Relaxed surfaces of Dy2Mn2O7 (Fd-3m)

Miller indices refer to the conventional cell with roughly a = 9.9 Å. A slab's termination, or an adsorbate's site, needn't be the most stable one. Unless it was free, the lattice is the bulk crystal's, which may come from another functional.

A (111) slab (8 Dy, 8 Mn and 28 O atoms, net moment 24 μB), relaxed in r2SCAN with the first 18 atoms held:
44
Lattice="6.9953 0 0 -3.4977 6.0581 0 0 0 25.3354" pbc="T T F"
Dy 1.749 1.01 10.97
Mn 5.246 1.01 10.97
Dy 0 4.039 10.97
Dy 3.498 4.039 10.97
O 1.749 3.029 11.684
O 3.828 0.19 11.954
O 6.665 0.19 11.954
O 5.246 2.648 11.954
O 1.749 0.629 13.382
O -0.33 4.229 13.382
O 3.828 4.229 13.382
Mn 0 0 13.826
Mn 3.498 0 13.826
Mn -1.749 3.029 13.826
Dy 1.749 3.029 13.826
O -0.33 1.829 14.271
O 3.828 1.829 14.271
O 1.749 5.429 14.271
O 3.854 0.206 7.637
O 6.639 0.206 7.637
O 5.246 2.618 7.637
Dy -1.749 5.048 7.947
Mn -0.064 1.983 8.176
Mn 3.561 1.983 8.176
Mn 1.749 5.122 8.176
O 1.749 1.385 8.378
O 0.325 3.851 8.378
O 3.173 3.851 8.378
O -0.299 1.847 10.011
O 3.796 1.847 10.011
O 1.749 5.393 10.011
O -1.749 5.048 10.06
O -1.749 3.385 15.636
O -3.189 5.88 15.636
O -0.308 5.88 15.636
O 1.749 3.029 15.972
Dy -0.057 1.987 16.624
Dy 3.554 1.987 16.624
Dy 1.749 5.114 16.624
Mn -1.749 5.048 16.839
O 5.246 1.01 17.483
O 1.749 0.608 17.551
O -0.348 4.24 17.551
O 3.846 4.24 17.551

A (211) slab (24 Dy, 24 Mn and 84 O atoms, net moment 72 μB), relaxed in r2SCAN:
132
Lattice="6.9953 0 0 0 17.135 0 0 0 27.4562" pbc="T T F"
O 3.112 14.394 7.493
O 0.404 14.809 7.458
Dy 3.864 9.027 8.017
O 0.459 11.172 8.035
O 3.021 11.005 8.094
O 2.17 7.878 8.429
Mn 0.277 16.327 8.384
O 1.767 3.693 8.528
O 5.253 3.844 8.509
Dy 5.071 14.011 8.543
O 5.587 16.336 8.502
Mn 1.798 14.076 8.56
Dy 1.785 5.798 8.943
Mn 5.226 5.6 9.049
O 5.152 7.487 9.074
O 5.193 11.883 9.176
O 0.482 0.765 9.313
O 0.318 13.285 9.545
O 3.202 0.605 9.551
Dy 3.467 2.899 9.627
Mn 6.964 11.432 9.64
Dy 0.037 2.994 9.675
O 3.067 13.342 9.732
O 1.336 15.562 9.673
Mn 3.441 11.453 9.762
O 3.634 5.286 9.901
O 6.873 5.375 9.851
O 6.565 9.586 9.922
O 3.8 9.591 10.06
O 1.688 11.017 10.404
Dy 1.549 8.706 10.489
Mn 1.801 0.2 10.636
O 5.171 14.889 10.569
O 5.271 2.131 10.688
Mn 5.264 8.552 10.743
Dy 5.05 17.11 10.688
O 1.754 1.951 11.096
O 1.756 6.264 11.182
O 6.667 7.595 11.506
O 3.893 7.55 11.572
O 3.814 11.861 11.629
O 6.617 11.884 11.565
Dy 6.955 14.255 11.617
Mn 0.031 5.757 11.769
Mn 3.491 5.751 11.775
O 0.296 16.708 11.822
O 3.16 3.847 11.917
O 0.359 3.886 11.901
Dy 3.62 14.166 11.87
O 3.068 16.593 11.857
O 5.252 5.235 12.277
O 5.267 9.541 12.378
O 1.728 9.245 12.615
Dy 5.187 2.827 12.709
Mn 1.758 2.87 12.724
Dy 1.701 11.413 12.703
Mn 5.259 11.409 12.715
O 1.712 13.603 12.681
O 5.188 0.413 13.085
O 5.288 13.304 13.115
O 3.141 1.847 13.545
O 0.304 1.878 13.49
O 0.299 6.186 13.531
O 3.202 6.166 13.551
Mn 6.951 0.009 13.663
Dy 3.508 8.567 13.669
Dy 0.01 8.568 13.788
Mn 3.454 17.126 13.793
O 3.796 10.949 13.925
O 6.7 10.969 13.906
O 6.639 15.288 13.911
O 3.802 15.257 13.966
O 1.79 3.831 14.341
O 1.69 16.722 14.371
Mn 1.761 5.726 14.741
Dy 1.689 14.308 14.747
Mn 5.255 14.265 14.732
O 5.21 3.532 14.776
Dy 5.199 5.722 14.753
O 5.226 7.89 14.841
O 1.769 7.594 15.078
O 1.754 11.9 15.179
O 6.658 13.288 15.539
O 3.794 0.427 15.634
O 6.566 0.542 15.6
Dy 0.123 2.969 15.586
O 3.857 13.249 15.555
Mn 3.529 11.378 15.688
Mn 6.989 11.384 15.681
Dy 3.457 2.88 15.84
O 0.316 5.274 15.827
O 3.119 5.251 15.891
O 3.169 9.54 15.95
O 0.395 9.585 15.884
O 5.254 10.871 16.274
O 5.252 15.184 16.36
Mn 1.766 8.583 16.713
Dy 1.552 0.025 16.768
O 1.774 15.004 16.768
Mn 5.299 16.935 16.82
O 1.673 2.246 16.887
Dy 5.046 8.429 16.968
O 5.186 6.118 17.052
O 0.303 7.544 17.396
O 3.068 7.549 17.534
O 0.137 11.849 17.555
O 3.375 11.76 17.605
O 6.564 3.793 17.724
Mn 6.938 5.682 17.694
O 4.833 1.573 17.783
Mn 3.466 5.702 17.816
Dy 3.535 14.141 17.781
Dy 6.964 14.236 17.83
O 3.816 3.85 17.911
O 6.7 16.53 17.905
O 3.979 16.37 18.144
O 1.695 5.252 18.28
O 1.654 9.648 18.382
Mn 1.728 11.535 18.407
Dy 5.282 11.337 18.513
Dy 1.574 3.124 18.913
Mn 5.296 3.059 18.896
O 1.755 13.291 18.947
O 5.264 13.442 18.928
O 2.089 0.799 18.954
O 5.668 9.257 19.028
Mn 3.775 0.808 19.073
O 3.957 5.963 19.422
O 6.519 6.13 19.362
Dy 0.366 8.108 19.44
O 3.902 2.326 19.999
O 6.609 2.741 19.963

A (110) slab (12 Dy, 12 Mn and 42 O atoms, net moment 36 μB), relaxed in r2SCAN with the first 22 atoms held:
66
Lattice="6.9953 0 0 0 9.8929 0 0 0 24.414" pbc="T T F"
Mn 0 0 11.168
Mn 3.498 0 11.168
O 5.246 0.77 11.168
O 1.749 3.243 11.168
O 5.246 3.71 11.168
Dy 0 4.946 11.168
Dy 3.498 4.946 11.168
O 1.749 6.183 11.168
O 5.246 6.65 11.168
O 1.749 9.123 11.168
O 0.33 1.237 12.587
O 3.168 1.237 12.587
O 3.828 8.656 12.587
O 6.665 8.656 12.587
Mn 1.749 2.473 12.916
Dy 5.246 2.473 12.916
Dy 1.749 7.42 12.916
Mn 5.246 7.42 12.916
O 0.33 3.71 13.246
O 3.168 3.71 13.246
O 3.828 6.183 13.246
O 6.665 6.183 13.246
O 5.246 4.567 7.464
O 1.749 5.326 7.464
O 5.246 1.265 7.556
O 1.749 8.628 7.556
O 1.749 1.604 7.706
O 5.246 8.289 7.706
Dy 0 0 7.817
Dy 3.498 0 7.817
Mn 0 4.946 7.864
Mn 3.498 4.946 7.864
O 0.261 3.642 9.065
O 3.237 3.642 9.065
O 3.758 6.251 9.065
O 6.735 6.251 9.065
Mn 1.749 2.364 9.358
Dy 5.246 2.396 9.368
Dy 1.749 7.497 9.368
Mn 5.246 7.529 9.358
O 0.309 1.226 9.745
O 3.189 1.226 9.745
O 3.807 8.667 9.745
O 6.686 8.667 9.745
O 1.749 1.596 14.644
O 5.246 4.175 14.65
O 1.749 5.718 14.65
O 5.246 8.297 14.644
Mn 0 4.946 14.692
Mn 3.498 4.946 14.692
O 5.246 1.342 14.812
O 1.749 8.55 14.812
Dy 0 0 14.98
Dy 3.498 0 14.98
O 0.382 3.73 16.038
O 3.116 3.73 16.038
O 3.879 6.162 16.038
O 6.614 6.162 16.038
Mn 1.749 2.393 16.245
Mn 5.246 7.5 16.245
Dy 5.246 2.774 16.378
Dy 1.749 7.119 16.378
O 0.306 1.417 16.753
O 3.192 1.417 16.753
O 3.803 8.476 16.753
O 6.689 8.476 16.753

A (331) slab (20 Dy, 20 Mn and 70 O atoms, net moment 60 μB), relaxed in r2SCAN with the first 43 atoms held:
110
Lattice="6.9953 0 0 3.4977 15.2459 0 0 0 27.116" pbc="T T F"
Mn 3.498 5.617 11.465
Mn 6.995 5.617 11.465
Dy 5.246 13.24 11.465
Mn 8.744 13.24 11.465
O 5.246 4.867 11.642
O 3.168 12.112 12.07
O 7.325 12.112 12.07
O 1.749 2.46 12.209
O 5.246 2.006 12.316
Dy 3.498 0.802 12.6
Dy 6.995 0.802 12.6
O 3.828 7.146 12.563
O 6.665 7.146 12.563
Mn 5.246 8.425 12.6
Dy 8.744 8.425 12.6
O 3.828 9.705 12.637
O 6.665 9.705 12.637
O 5.246 14.845 12.884
O 8.744 14.391 12.991
O 3.168 4.739 13.13
O 7.325 4.739 13.13
O 5.246 11.983 13.558
Mn 1.749 3.611 13.735
Dy 5.246 3.611 13.735
Mn 3.498 11.234 13.735
Mn 6.995 11.234 13.735
O 8.744 10.484 13.911
O 3.168 2.483 14.339
O 7.325 2.483 14.339
O 5.246 8.077 14.479
O 1.749 7.623 14.586
O 3.168 12.763 14.832
O 7.325 12.763 14.832
O 3.828 0.076 14.907
O 6.665 0.076 14.907
Dy 3.498 6.419 14.869
Dy 6.995 6.419 14.869
Dy 5.246 14.042 14.869
Mn 8.744 14.042 14.869
O 5.246 5.216 15.153
O 1.749 4.762 15.26
O 3.828 10.356 15.399
O 6.665 10.356 15.399
O 1.749 6.105 7.666
O 5.246 6.501 7.773
Dy 3.519 4.996 8.226
Dy 6.974 4.996 8.226
O 5.246 3.654 8.257
O 1.749 3.322 8.476
O 3.795 8.786 8.705
O 6.698 8.786 8.705
O 5.246 0.341 8.906
Mn 5.246 7.744 9.114
O 5.246 14.88 9.083
Dy 8.744 7.665 9.154
Mn 3.498 0.082 9.382
Mn 6.995 0.082 9.382
O 3.806 6.51 9.861
O 6.687 6.51 9.861
O 5.246 11.725 9.977
O 8.744 12.121 10.009
O 3.239 1.615 10.24
O 7.254 1.615 10.24
Mn 1.749 2.944 10.214
Dy 5.246 2.915 10.238
Dy 3.546 10.463 10.333
Dy 6.947 10.463 10.333
O 3.19 4.108 10.378
O 7.303 4.108 10.378
O 8.744 9.265 10.638
O 5.246 8.812 10.789
O 7.245 14.382 10.884
O 10.243 14.382 10.884
O 1.749 6.356 11.303
O 5.246 2.399 15.836
Mn 5.246 9.296 15.922
Dy 8.744 9.392 15.905
Mn 3.513 1.616 16.016
Mn 6.98 1.616 16.016
O 1.749 0.878 16.178
O 3.786 8.125 16.552
O 6.707 8.125 16.552
O 8.744 13.596 16.776
Mn 1.749 4.363 16.968
O 5.246 13.364 16.994
O 3.128 3.183 17.067
O 7.365 3.183 17.067
Dy 5.246 4.327 17.16
O 3.177 5.636 17.219
O 7.316 5.636 17.219
O 5.246 10.436 17.506
O 3.871 0.77 17.611
O 6.622 0.77 17.611
O 8.744 10.753 17.607
Dy 3.499 12.155 17.587
Dy 6.994 12.155 17.587
Mn 3.578 7.267 18.099
Mn 6.915 7.267 18.099
Mn 8.744 14.791 18.115
O 8.744 7.816 18.217
Dy 5.246 15.127 18.184
O 5.246 6.478 18.28
O 3.207 13.927 18.877
O 7.286 13.927 18.877
Mn 5.246 9.94 19.242
O 3.868 8.554 19.319
O 6.625 8.554 19.319
Dy 8.744 9.699 19.437
O 3.792 11.007 19.54
O 6.701 11.007 19.54
